Relaxed structures: amorphous Zr44Ni21W20Mg15

A learned potential made each cell by melting and quenching, and DFT then relaxed it at 0 K.

A cell of the glass, with its volume free (15 Mg, 21 Ni, 20 W and 44 Zr atoms), relaxed in r2SCAN:
100
Lattice="12.3011 0 0 0 12.3011 0 0 0 12.3011" pbc="T T T"
Ni 9.213 3.989 0.083
Ni 0.562 10.409 0.127
Ni 5.882 0.758 0.43
Ni 3.891 4.213 0.366
Ni 11.207 2.435 0.589
Zr 5.832 6.289 0.627
Mg 12.251 7.546 0.679
Ni 4.473 8.96 0.653
Zr 9.596 9.803 0.742
Ni 1.591 3.367 0.911
Mg 2.643 6.235 1.217
Zr 8.935 6.736 1.225
W 6.949 8.914 1.274
Zr 11.115 12.212 1.39
Zr 3.805 1.902 1.54
Zr 11.41 4.718 1.693
W 2.315 9.205 1.732
Zr 7.751 11.805 2.028
Zr 1.842 11.914 1.963
Mg 7.778 4.17 2.286
Zr 4.863 11.036 2.428
Mg 9.492 2.012 2.561
Mg 0.379 2.041 2.711
Ni 10.882 7.189 2.745
Mg 4.848 4.604 2.905
Zr 11.854 9.651 3.029
Ni 6.878 6.442 3.179
Zr 4.583 7.91 3.188
Mg 1.988 4.195 3.35
Zr 6.268 1.859 3.529
Ni 9.815 11.365 3.541
Zr 1.403 7.397 3.773
Zr 7.931 8.748 3.76
Mg 9.424 5.576 4.089
W 2.456 10.256 4.074
W 2.659 1.143 4.201
Ni 8.34 2.906 4.687
Mg 10.994 3.162 4.651
Ni 5.388 9.859 4.745
Mg 7.331 11.543 4.931
Zr 0.039 12.189 4.918
Ni 11.008 7.788 4.967
W 4.707 0.036 5.094
W 6.762 4.743 5.122
W 4.233 2.961 5.278
Zr 3.454 5.627 5.505
Mg 12.111 5.58 5.521
Zr 9.637 0.795 5.734
Zr 9.904 9.928 5.674
W 5.859 7.093 5.762
W 0.544 9.425 5.796
Zr 3.524 8.753 6.044
Zr 1.33 2.818 6.068
Mg 8.661 7.028 6.279
W 6.977 9.233 6.624
Zr 6.899 1.809 6.805
Zr 2.249 11.517 6.869
Zr 9.129 4.057 6.955
Ni 11.188 2.126 7.215
W 5.423 4.286 7.21
W 5.368 11.308 7.247
Zr 3.971 1.525 7.693
Zr 1.675 6.732 7.703
W 8.138 11.482 7.655
Zr 11.04 7.713 7.778
Ni 4.185 6.481 7.875
Zr 11.273 11.226 8.044
Mg 11.793 4.587 8.346
Ni 8.939 9.052 8.382
W 1.093 9.181 8.439
Zr 2.543 3.993 8.474
Zr 6.695 6.664 8.58
W 9.288 1.1 8.788
Zr 0.84 1.433 8.796
Ni 9.149 6.207 8.835
Zr 3.799 8.974 8.82
Ni 3.73 11.843 9.266
Ni 5.459 3.176 9.398
Zr 6.356 9.995 9.408
Mg 8.04 3.616 9.656
Zr 6.45 0.717 9.873
Ni 0.356 6.823 9.977
W 1.372 11.097 9.994
W 8.969 11.035 10.224
Mg 10.927 2.781 10.39
Zr 4.179 5.47 10.353
Zr 11.368 9.14 10.561
Zr 3.56 2.161 10.753
W 11.194 12.126 10.812
Zr 10.39 5.772 10.92
W 5.353 7.994 10.906
Zr 8.252 8.189 10.879
Ni 7.512 5.645 11.143
Zr 1.116 4.656 11.213
Zr 2.241 8.325 11.208
Zr 3.869 11.273 11.75
Zr 0.975 1.193 11.865
Zr 8.851 1.206 11.876
W 6.845 10.863 11.921
Zr 6.265 3.225 12.096

A cell of the glass, with its volume free (15 Mg, 21 Ni, 20 W and 44 Zr atoms), relaxed in r2SCAN:
100
Lattice="12.3018 0 0 0 12.3018 0 0 0 12.3018" pbc="T T T"
Zr 8.115 4.07 0.152
Zr 1.314 8.575 0.195
Mg 4.12 7.483 0.47
Zr 5.064 12.065 0.679
Ni 11.118 7.471 0.79
Zr 2.252 1.049 1.179
W 11.004 9.909 1.153
Zr 8.158 11.024 1.332
Zr 2.636 4.583 1.522
Ni 9.852 2.852 1.643
Mg 0.085 3.049 1.651
Zr 10.748 0.388 1.75
W 7.483 1.305 1.845
W 9.523 5.758 1.934
Zr 6.835 6.349 1.978
W 0.838 11.137 2.032
Mg 5.038 2.857 2.182
Mg 12.291 5.899 2.177
Ni 2.13 7.208 2.176
Zr 3.317 9.877 2.367
Mg 6.145 9.23 2.466
W 7.825 3.629 2.992
Zr 9.289 8.39 3.025
Ni 5.76 11.792 3.038
Zr 4.122 6.623 3.404
Zr 0.294 8.634 3.356
W 3.357 0.478 3.678
Zr 10.777 3.964 4.081
Zr 9.097 1.197 4.167
Zr 0.595 1.401 4.199
W 5.947 4.646 4.417
Ni 10.922 6.706 4.394
Mg 1.272 5.711 4.529
W 8.526 5.87 4.464
Zr 10.99 11.051 4.525
Zr 5.919 1.476 4.619
Zr 7.704 10.835 4.631
W 1.661 11.037 4.551
Zr 3.145 3.401 4.787
Zr 6.411 7.865 5.025
W 2.65 8.278 5.108
Zr 4.556 10.492 5.263
W 8.212 3.425 5.646
Ni 4.314 5.803 5.86
Zr 9.506 8.563 6.002
Zr 10.766 1.88 6.528
Zr 0.238 7.706 6.463
Zr 2.972 0.811 6.574
Ni 0.458 0.057 6.661
W 0.624 3.745 6.731
Ni 9.51 11.352 6.74
Zr 10.318 5.31 6.831
Mg 5.321 3.184 6.884
W 2.027 10.026 6.868
Ni 5.509 12.125 6.934
Zr 6.961 5.667 6.968
Zr 7.746 0.825 7.171
W 2.159 5.72 7.241
Zr 6.798 9.816 7.313
Zr 4.144 7.855 7.416
Ni 8.314 7.507 7.917
Ni 8.841 3.349 8.103
Zr 11.643 10.553 8.059
W 2.626 3.31 8.322
Ni 4.656 5.221 8.27
Ni 10.751 7.852 8.326
W 0.738 1.511 8.802
Mg 5.2 1.397 8.924
W 11.375 3.46 8.932
Zr 4.198 10.659 8.854
Ni 1.724 11.536 8.884
Zr 10.121 0.722 9.233
Zr 8.981 9.727 9.164
Zr 0.218 5.914 9.254
Zr 1.651 8.73 9.274
Zr 6.229 7.535 9.544
Zr 6.792 4.252 9.58
Ni 7.702 1.815 9.691
Zr 9.273 6.109 9.839
Ni 4.252 3.506 10.134
Zr 3.198 6.067 10.118
Zr 7.068 11.671 10.295
Ni 3.924 8.604 10.405
Mg 3.022 0.85 10.548
Ni 9.442 3.292 10.458
Mg 11.226 8.542 10.752
Zr 1.567 3.472 11.016
Zr 0.479 11.375 11.269
W 9.911 11.278 11.431
Mg 11.511 1.825 11.518
Ni 7.115 6.339 11.512
Mg 6.017 2.097 11.611
W 3.109 10.549 11.849
W 8.764 1.217 11.908
Zr 11.168 4.9 11.9
Mg 5.976 9.379 11.898
Ni 1.252 5.983 12.096
Mg 5.157 4.863 12.177
Ni 3.672 2.773 12.295
Mg 8.722 8.226 12.27

A cell of the glass, with its volume free (15 Mg, 21 Ni, 20 W and 44 Zr atoms), relaxed in r2SCAN:
100
Lattice="12.3176 0 0 0 12.3176 0 0 0 12.3176" pbc="T T T"
Zr 11.476 6.723 0.413
Ni 1.513 6.02 0.681
Zr 9.894 1.809 0.753
Zr 5.941 5.675 0.84
Ni 2.075 1.938 0.887
Zr 1.157 9.287 0.868
W 9.549 4.695 1.013
Zr 3.777 7.623 0.97
W 7.308 3.329 1.097
Ni 8.238 9.654 1.116
Zr 4.614 2.186 1.158
Mg 8.69 7.253 1.329
Mg 5.875 11.303 1.324
Ni 10.845 9.108 1.463
Zr 0.006 3.788 1.554
Mg 3.155 4.673 1.928
Mg 2.746 11.89 1.99
Mg 9.492 11.418 2.245
Mg 0.051 0.698 2.321
W 7.405 1.079 2.601
Zr 6.431 8.624 2.608
Mg 1.473 7.13 3.105
Zr 10.615 5.953 3.39
Mg 2.513 2.131 3.459
Zr 9.233 3.169 3.462
W 7.493 5.822 3.535
W 4.939 6.468 3.48
Zr 3.679 9.429 3.454
Zr 5.932 3.472 3.604
Zr 12.302 10.065 3.628
Zr 9.421 8.846 3.767
Ni 11.648 2.708 3.919
Zr 5.036 0.307 3.951
Mg 1.119 4.469 4.357
Ni 3.647 4.331 4.514
Zr 7.424 10.992 4.709
Zr 10.311 0.164 4.768
Ni 1.899 8.929 5.149
W 7.513 1.629 5.202
Zr 2.657 11.588 5.348
Ni 9.437 6.782 5.416
Ni 4.36 7.832 5.56
W 8.163 4.588 5.71
Zr 7.074 7.88 5.702
Zr 0.609 1.731 5.857
Zr 11.97 7.691 5.864
Ni 9.873 2.302 5.95
Zr 11.113 4.441 6.031
Zr 5.414 5.357 6.021
Mg 2.474 6.204 5.954
W 4.896 10.11 6.187
Zr 3.852 2.346 6.311
W 5.738 0.181 6.745
Zr 9.483 9.6 6.736
Zr 0.001 10.775 6.853
Ni 1.785 3.844 7.001
W 8.752 0.247 7.188
Mg 6.568 2.845 7.572
Zr 2.432 8.662 7.612
W 11.192 1.032 7.851
Zr 9.846 6.637 7.946
Zr 2.159 0.315 8.093
Zr 9.445 3.373 8.298
Zr 0.446 5.541 8.4
Mg 7.108 5.526 8.371
Zr 5.388 8.019 8.37
Zr 7.069 10.567 8.546
W 11.95 8.471 8.584
W 4.199 10.69 8.685
Mg 3.607 5.528 8.794
Ni 3.21 2.881 8.868
Ni 7.945 8.123 8.881
W 4.983 0.943 9.026
W 0.606 2.597 9.035
Zr 10.198 10.856 9.292
W 7.601 0.978 9.471
Ni 0.233 0.081 9.863
Zr 1.362 10.219 10.019
Ni 11.135 6.684 10.165
W 10.252 1.243 10.292
Ni 3.822 8.199 10.347
Ni 5.779 6.428 10.435
Zr 5.494 3.629 10.499
Mg 1.548 7.207 10.703
Ni 5.69 11.469 10.724
Zr 3.118 0.978 10.94
W 8.357 3.115 10.955
Zr 11.17 4.097 10.954
Zr 8.426 5.842 10.977
Zr 9.352 8.676 11.051
Ni 11.814 8.863 11.138
Zr 2.036 4.023 11.24
Ni 3.787 5.825 11.506
Mg 6.386 8.75 11.513
W 0.199 1.74 11.64
Zr 3.802 10.302 11.742
Zr 8.212 11.514 11.702
W 6.402 1.289 11.799
Zr 11.225 11.252 12.174
Ni 1.397 11.845 12.217

A cell of the glass, with its volume free (15 Mg, 21 Ni, 20 W and 44 Zr atoms), relaxed in r2SCAN:
100
Lattice="12.3388 0 0 0 12.3388 0 0 0 12.3388" pbc="T T T"
Zr 11.182 3.1 0.033
Zr 1.993 8.264 0.092
Ni 9.114 6.477 0.153
Zr 1.738 1.185 0.351
Zr 8.128 1.858 0.454
Zr 6.454 5.197 0.501
Zr 10.805 0.14 0.661
Zr 5.061 0.995 1.147
W 8.199 11.174 1.098
Zr 5.292 10.178 1.331
Zr 7.668 8.154 1.38
Ni 2.761 11.161 1.366
W 4.64 7.199 1.816
Ni 12.021 4.832 1.897
Mg 11.371 7.433 1.95
Ni 1.946 3.355 2.045
Zr 9.336 4.959 2.072
Ni 6.992 0.448 2.629
Zr 4.284 4.193 2.566
Mg 0.298 10.808 2.589
Zr 1.921 6.15 2.736
Ni 9.934 9.713 2.674
W 9.248 2.316 2.899
W 6.872 3.179 2.873
Zr 12.11 2.504 2.951
Zr 2.798 9.152 3.146
Zr 2.643 0.818 3.161
W 6.651 5.906 3.265
W 7.564 10.487 3.523
W 5.816 8.547 3.732
Zr 10.055 12.137 3.67
Ni 5.048 1.711 3.788
Mg 11.602 5.327 4.328
Ni 4.241 6.405 4.298
Zr 8.875 7.793 4.364
Zr 4.796 11.389 4.367
Mg 0.012 8.281 4.54
Mg 2.214 3.836 4.846
Ni 11.694 10.651 5.048
Zr 7.491 0.989 5.123
Zr 8.445 4.602 5.136
W 10.284 2.343 5.228
Ni 2.121 6.992 5.173
W 1.906 10.765 5.241
Ni 9.246 10.361 5.297
Zr 5.536 3.829 5.394
Zr 0.514 0.776 5.461
W 6.432 6.824 5.798
Zr 4.009 8.763 6.021
Mg 3.618 1.393 6.129
Zr 6.877 9.967 6.199
W 12.147 3.465 6.509
W 0.991 5.648 6.827
Mg 10.697 9.169 6.848
Zr 10.085 12.264 6.913
Ni 7.223 2.591 7.038
Zr 10.582 5.929 6.996
Zr 3.951 5.947 7.105
Mg 1.242 8.409 7.259
W 8.33 7.68 7.417
W 0.465 11.028 7.503
Mg 5.831 0.293 7.62
Ni 4.939 3.22 7.845
Zr 9.502 3.038 7.877
Zr 3.132 11.197 7.956
Zr 2.415 3.587 8.107
Zr 7.138 5.123 8.079
W 6.125 8.043 8.437
Ni 8.145 0.594 8.536
Zr 0.3 1.315 8.466
Zr 8.376 10.257 8.882
Ni 5.511 10.367 9.028
Mg 3.506 8.445 9.097
Ni 9.694 5.837 9.25
Mg 11.132 8.109 9.338
Zr 11.823 4.199 9.434
W 6.663 2.619 9.494
Zr 1.574 6.358 9.635
Mg 11.16 11.226 9.841
Zr 3.936 1.5 9.871
W 1.176 9.681 9.91
Ni 1.703 12.234 10.008
Zr 4.694 4.99 10.051
Mg 9.757 1.452 10.268
Zr 8.116 7.452 10.425
W 1.552 2.818 10.577
Zr 6.47 0.022 10.721
Zr 8.652 4.309 10.881
Ni 12.135 0.971 11.042
Zr 3.663 10.833 11.129
Ni 8.908 11.59 11.1
Zr 5.155 7.863 11.412
W 6.995 9.824 11.356
Mg 11.339 6.365 11.553
Ni 6.053 2.846 11.776
W 0.779 10.886 12.046
Mg 3.723 3.343 12.223
Zr 1.386 4.921 12.335
Ni 3.67 5.951 12.331
Zr 10.345 9.508 12.33

A cell of the glass, with its volume free (15 Mg, 21 Ni, 20 W and 44 Zr atoms), relaxed in r2SCAN:
100
Lattice="12.3106 0 0 0 12.3106 0 0 0 12.3106" pbc="T T T"
Zr 9.666 8.772 0.138
Zr 4.005 4.186 0.228
Mg 11.447 6.469 0.192
Zr 11.261 11.332 0.218
W 3.737 1.142 0.349
Zr 6.838 1.977 0.336
Zr 1.023 1.262 0.405
Zr 2.302 7.69 0.399
Mg 7.273 7.088 0.687
W 2.716 10.893 0.807
W 12.218 9.174 1.147
Zr 9.004 4.532 1.228
Mg 8.33 11.532 1.165
Zr 10.114 1.652 1.341
Ni 4.923 6.268 1.264
W 4.626 8.765 1.373
Mg 5.516 11.506 1.359
Ni 6.355 4.174 1.859
Ni 2.185 5.66 2.072
W 2.365 2.935 2.235
Zr 11.926 4.106 2.282
Ni 2.912 0.492 2.795
Mg 5.124 1.802 2.82
Mg 9.505 7.065 2.806
Ni 2.012 9.117 2.763
Zr 0.697 11.566 2.765
Zr 6.949 9.239 2.955
W 7.978 2.564 3.081
W 4.184 4.538 3.147
Zr 0.295 7.29 3.085
Zr 10.206 9.898 3.061
W 3.693 7.35 3.386
Zr 6.455 6.266 3.486
Zr 3.905 10.468 3.661
Ni 10.289 3.051 3.782
W 0.71 1.887 3.883
Zr 10.451 0.453 4.011
Zr 7.31 0.017 4.081
Ni 11.128 5.568 4.341
Mg 1.545 4.852 4.421
Mg 8.784 4.816 4.708
W 6.183 3.563 4.792
Ni 10.716 7.904 5.044
Zr 3.268 2.478 5.067
Zr 0.239 9.869 5.114
Ni 2.126 12.096 5.21
W 8.226 8.016 5.326
W 4.146 5.508 5.494
W 5.24 8.084 5.52
W 6.714 10.136 5.739
Zr 2.019 7.616 5.824
Zr 11.626 3.539 5.945
Zr 8.782 1.829 6.052
Ni 3.525 9.773 6.124
Zr 9.572 10.605 6.153
Zr 4.581 12.166 6.173
W 6.679 5.953 6.288
Zr 12.285 0.525 6.416
Ni 12.214 6.158 6.369
Ni 6.217 1.686 6.486
Ni 7.614 3.796 7.072
Mg 9.512 6.03 7.194
Zr 1.922 4.709 7.464
Mg 11.229 8.296 7.549
Zr 4.763 3.54 7.576
Mg 2.442 1.346 7.749
Zr 1.694 10.314 7.888
Ni 11.537 10.808 7.901
Zr 7.341 11.793 7.924
Zr 4.212 6.94 7.962
Zr 7.316 8.243 8.015
W 10.069 0.556 8.187
Ni 1.271 7.437 8.286
Ni 0.026 2.686 8.4
Zr 4.806 9.965 8.525
Ni 4.932 0.708 8.602
Zr 9.802 3.368 8.71
Zr 6.862 5.304 9.044
Zr 7.046 2.184 9.226
Zr 12 5.546 9.294
Mg 9.668 10.149 9.574
Zr 12.277 0.382 9.768
Ni 4.351 4.757 9.863
W 2.364 6.165 10.113
W 2.833 8.744 10.053
Zr 2.038 2.988 10.167
Zr 3.058 12.042 10.287
Zr 12.295 8.628 10.463
W 4.739 2.358 10.583
Zr 9.08 6.226 10.609
Zr 9.136 0.63 10.786
Mg 5.985 12.071 10.811
Zr 5.089 7.181 10.917
Mg 7.045 9.526 11.049
Ni 8.682 3.291 11.161
Ni 1.163 10.674 11.219
Zr 11.207 3.157 11.322
Ni 4.397 9.979 11.506
W 6.602 4.628 11.686
Mg 1.196 4.789 12.268

A cell of the glass, with its volume free (15 Mg, 21 Ni, 20 W and 44 Zr atoms), relaxed in r2SCAN:
100
Lattice="12.2968 0 0 0 12.2968 0 0 0 12.2968" pbc="T T T"
Zr 4.899 8.308 0.225
Mg 0.748 7.267 0.269
Zr 0.116 10.65 0.418
Zr 9.917 8.334 0.451
Ni 8.252 11.15 0.743
Mg 10.037 0.731 0.841
Ni 4.989 1.795 0.807
Zr 5.589 11.545 0.938
Zr 8.301 5.571 1.003
Mg 7.521 2.013 1.259
Mg 3.077 5.775 1.315
W 11.047 5.745 1.544
Ni 3.093 3.102 1.678
Zr 2.612 0.532 1.798
Ni 0.129 0.582 1.949
Ni 6.053 6.842 2.011
Mg 2.258 8.949 2.042
Zr 0.506 3.305 2.128
W 9.865 3.48 2.133
Zr 7.369 9.088 2.115
Zr 5.513 4.14 2.161
Ni 12.001 8.604 2.361
Zr 10.361 10.606 2.637
Zr 8.001 12.108 3.312
W 9.644 7.818 3.374
Mg 4.167 10.234 3.545
Zr 0.948 6.364 3.589
Mg 4.757 1.478 3.772
Zr 10.897 1.509 3.897
W 3.015 4.222 3.883
Zr 4.289 6.979 3.851
Zr 0.965 11.289 3.941
Ni 1.659 1.744 3.956
Zr 7.46 5.882 3.951
Mg 7.826 2.811 4.086
Zr 10.365 4.995 4.313
W 6.722 8.531 4.761
W 11.569 8.937 4.832
W 1.896 8.516 5.047
W 8.861 9.949 5.116
W 5.244 4.171 5.18
Zr 6.135 11.273 5.374
Ni 8.482 0.699 5.569
Zr 0.488 3.904 5.593
W 10.835 11.596 5.682
W 2.827 5.969 6.047
W 3.382 12.074 5.99
W 0.491 0.977 6.201
Zr 9.127 7.151 6.157
W 6.245 1.646 6.333
Zr 2.993 2.705 6.309
Zr 4.131 9.221 6.503
Zr 5.862 6.503 6.554
Zr 0.095 6.848 6.641
Zr 7.753 4.122 6.731
Zr 10.124 2.187 6.859
Zr 1.103 10.502 6.88
Zr 7.076 8.997 7.604
Zr 10.567 9.449 7.604
Zr 8.5 11.769 7.862
Ni 4.465 1.673 8.009
W 1.951 5.018 8.226
Ni 7.955 6.007 8.305
Ni 4.118 6.795 8.252
Zr 5.414 11.612 8.32
Zr 4.952 4.158 8.49
Mg 10.545 5.517 8.459
Zr 1.938 8.095 8.492
Zr 2.142 0.75 8.637
Zr 11.56 12.234 8.595
W 7.164 1.931 8.658
Zr 12.234 3.023 8.794
Ni 3.033 10.574 8.806
Ni 8.904 3.769 9.096
W 4.626 8.842 9.484
Ni 2.798 3.135 9.594
Ni 0.507 6.235 9.749
Mg 9.067 7.858 9.708
W 9.699 1.506 9.777
Mg 6.19 6.617 9.94
Ni 0.756 10.695 9.862
Mg 11.821 8.567 10.279
Zr 4.761 1.393 10.551
Ni 8.582 5.589 10.646
Mg 3.285 6.332 10.611
Zr 9.96 10.985 10.803
Zr 7.094 9.749 10.869
Ni 4.882 10.907 10.851
Zr 7.502 0.416 10.997
Zr 6.909 3.589 11.047
Mg 2.406 9.159 11.199
W 10.833 6.03 11.344
Mg 2.623 11.753 11.308
Zr 0.135 1.223 11.377
Zr 1.106 4.315 11.425
Zr 10.15 3.431 11.687
W 4.092 3.856 11.762
Ni 2.538 1.929 11.906
Ni 7.374 7.508 12.005
Ni 5.525 5.693 12.28
